Relaxed point defects in Ni25Si9 (P-3)

Each is one defect in a periodic cell, named by the atoms that it adds and removes. Nearby atoms may have rearranged, and its site needn't be the most stable one. Unless it was free, the lattice is the bulk crystal's, which may come from another functional.

One Ni vacancy (Ni74Si27), relaxed in r2SCAN:
101
Lattice="9.9317 5.7341 0 -9.9317 5.7341 0 13.2422 22.9362 9.5277" pbc="T T T"
Ni 3.311 5.734 0.075
Ni 2.464 3.55 0.628
Ni 5.626 6.093 0.628
Ni 8.582 7.473 0.649
Ni 1.842 7.56 0.628
Ni -0.831 9.43 0.649
Ni 2.18 11.768 0.649
Ni -1.041 6.082 0.65
Ni -4.746 7.526 0.65
Ni 5.787 9.329 0.65
Ni 0.01 3.824 1.003
Ni 3.307 9.547 1.003
Ni -3.317 9.565 1.003
Si 1.122 5.695 1.679
Si 4.371 7.648 1.679
Si -2.238 7.689 1.681
Si -5.493 9.592 1.679
Si 1.156 9.572 1.685
Si 7.778 9.562 1.681
Si -2.22 11.415 1.685
Si 4.392 11.419 1.681
Si 1.064 13.417 1.685
Ni 0 11.468 2.299
Ni 6.621 11.468 2.394
Ni -3.308 13.379 2.48
Ni 3.309 13.377 2.48
Ni 9.93 13.382 2.48
Ni 3.311 17.202 2.495
Ni 5.042 9.577 2.973
Ni 2.415 11.044 2.978
Ni 9.049 11.046 2.973
Ni -0.84 13.772 2.978
Ni 5.773 13.781 2.973
Ni 12.403 13.777 2.97
Ni 1.73 15.321 2.97
Ni 8.356 15.323 2.978
Ni 5.73 16.774 2.97
Ni 4.51 11.732 4.039
Ni 1.294 13.171 4.038
Ni 7.905 13.164 4.039
Ni -2.484 15.242 4.039
Ni 4.131 15.249 4.049
Ni 10.759 15.231 4.038
Ni 1.209 17.469 4.049
Ni 7.81 17.471 4.038
Ni 4.592 18.889 4.049
Si -0.005 15.292 4.542
Si 6.622 15.286 4.542
Si 13.246 15.294 4.542
Si 9.932 17.202 4.681
Si 3.311 17.202 4.848
Si 6.621 22.936 4.765
Si -0.004 19.11 4.982
Si 6.62 19.118 4.982
Si 13.247 19.112 4.982
Ni 8.649 15.515 5.477
Ni 5.433 16.933 5.487
Ni 12.034 16.935 5.477
Ni 2.482 19.175 5.487
Ni 9.112 19.156 5.477
Ni 15.726 19.163 5.486
Ni 5.337 21.239 5.486
Ni 11.948 21.233 5.487
Ni 8.733 22.672 5.486
Ni 4.885 19.081 6.547
Ni 14.082 20.633 6.547
Ni 10.828 23.36 6.547
Ni 7.513 17.63 6.555
Ni 11.511 19.083 6.555
Ni 0.839 20.628 6.555
Ni 7.469 20.624 6.551
Ni 4.195 23.358 6.551
Ni 8.2 24.827 6.551
Ni 9.932 17.202 7.035
Ni 3.312 21.023 7.045
Ni 9.933 21.027 7.045
Ni 16.55 21.025 7.045
Ni 6.621 22.936 7.136
Ni 13.242 22.936 7.229
Si 12.178 20.987 7.84
Si 8.852 22.985 7.844
Si 15.463 22.989 7.84
Si 5.464 24.844 7.844
Si 12.086 24.833 7.84
Si 18.735 24.813 7.846
Si 15.48 26.714 7.844
Si 8.87 26.754 7.846
Si 12.122 28.709 7.846
Ni 16.559 24.839 8.521
Ni 9.936 24.857 8.521
Ni 13.232 30.58 8.521
Ni 11.063 22.637 8.876
Ni 14.073 24.973 8.876
Ni 7.454 25.073 8.874
Ni 11.398 26.846 8.897
Ni 4.659 26.932 8.876
Ni 17.987 26.881 8.874
Ni 7.619 28.312 8.897
Ni 14.286 28.323 8.874
Ni 10.778 30.852 8.897
Ni 9.932 28.67 9.458
